Relaxed structures: Im-3m K(110) on R-3m PtTe(0001)

6 cells of K(110) on 9 of PtTe(0001), with [001] along [41-50]; the film is strained by +4.2% and −1.7% in the plane and +0.1% along its normal. The learned potential PET-MAD placed the film on the substrate, for up to three pairs of terminations. DFT then relaxed up to 6 Å on each side of the interface, with the rest of the substrate held and the rest of the film rigid, and the same atoms of each slab alone.

The interface (K24Pt36Te36), relaxed in r2SCAN+rVV10:
96
Lattice="-1.98 10.2883 0 -11.8799 0 0 0 0 38.4" pbc="T T F"
Te -9.905 3.427 6.885
Te -5.946 3.427 6.885
Te -1.986 3.427 6.885
Te -11.886 6.856 6.885
Te -7.925 6.856 6.885
Te -3.966 6.856 6.885
Te -9.905 10.286 6.885
Te -5.946 10.286 6.885
Te -1.986 10.286 6.885
Pt -11.885 2.284 8.12
Pt -7.925 2.284 8.12
Pt -3.965 2.284 8.12
Pt -9.905 5.713 8.12
Pt -5.945 5.713 8.12
Pt -1.985 5.713 8.12
Pt -11.885 9.143 8.12
Pt -7.925 9.143 8.12
Pt -3.965 9.143 8.12
Pt -9.904 1.142 9.607
Pt -5.944 1.142 9.607
Pt -1.984 1.142 9.607
Pt -11.884 4.571 9.607
Pt -7.924 4.571 9.607
Pt -3.964 4.571 9.607
Pt -9.904 8.001 9.607
Pt -5.944 8.001 9.607
Pt -1.984 8.001 9.607
Te -7.924 0 10.86
Te -3.964 0 10.86
Te -0.004 0 10.86
Te -9.903 3.43 10.86
Te -5.944 3.43 10.86
Te -1.984 3.43 10.86
Te -11.883 6.859 10.86
Te -7.924 6.859 10.86
Te -3.964 6.859 10.86
Te -11.876 2.289 13.584
Te -7.914 2.316 13.599
Te -3.948 2.282 13.575
Te -9.905 5.748 13.597
Te -5.932 5.715 13.594
Te -1.972 5.708 13.57
Te -3.963 9.14 13.576
Te -11.882 9.162 13.581
Te -7.914 9.157 13.625
Pt -1.975 1.133 14.832
Pt -9.886 1.157 14.842
Pt -11.876 4.575 14.834
Pt -3.937 4.567 14.826
Pt -1.974 7.99 14.813
Pt -5.928 1.169 14.851
Pt -7.925 4.608 14.852
Pt -9.906 8.032 14.86
Pt -5.929 7.999 14.854
Pt -7.905 0.054 16.333
Pt -9.915 3.433 16.315
Pt -1.953 3.406 16.307
Pt -5.927 3.462 16.3
Pt -3.934 6.836 16.3
Pt -11.886 6.861 16.302
Pt -7.93 6.891 16.334
Pt -13.844 10.251 16.279
Pt -5.936 10.282 16.319
Te -3.957 2.293 17.534
Te -9.915 5.724 17.55
Te -3.944 9.124 17.533
Te -11.843 9.153 17.547
Te -11.868 2.207 17.551
Te -7.904 2.378 17.568
Te -1.96 5.684 17.593
Te -5.94 5.755 17.551
Te -7.927 9.187 17.626
K -3.722 0.096 20.12
K -11.636 4.251 20.112
K -4.213 4.461 20.119
K -7.997 6.724 20.126
K -1.917 8.135 20.091
K -8.209 0.391 20.175
K -0.292 0.657 23.846
K -8.818 3.902 23.98
K -5.487 7.405 24.009
K -4.737 2.082 24.128
K -1.389 5.549 24.141
K -9.973 8.804 24.138
K -8.453 1.288 27.803
K -0.863 3.003 27.803
K -5.153 4.718 27.803
K -9.443 6.433 27.803
K -1.853 8.147 27.803
K -6.143 9.862 27.803
K -0.366 0.43 31.552
K -4.656 2.145 31.552
K -8.946 3.859 31.552
K -1.356 5.574 31.552
K -5.646 7.289 31.552
K -9.936 9.004 31.552

The strained slab of Im-3m K(110) alone (K24), relaxed in r2SCAN+rVV10:
24
Lattice="-1.98 10.2883 0 -11.8799 0 0 0 0 25.6" pbc="T T F"
K -8.433 1.273 7.203
K -0.841 3.007 7.199
K -5.136 4.7 7.187
K -9.417 6.436 7.21
K -1.837 8.135 7.207
K -6.118 9.861 7.196
K -0.363 0.435 10.97
K -4.65 2.159 10.971
K -8.945 3.857 10.974
K -1.349 5.574 10.977
K -5.638 7.287 10.964
K -9.935 9.017 10.983
K -8.458 1.293 14.664
K -0.868 3.008 14.664
K -5.158 4.723 14.664
K -9.448 6.437 14.664
K -1.858 8.152 14.664
K -6.148 9.867 14.664
K -0.372 0.434 18.413
K -4.662 2.149 18.413
K -8.952 3.864 18.413
K -1.362 5.579 18.413
K -5.652 7.293 18.413
K -9.942 9.008 18.413
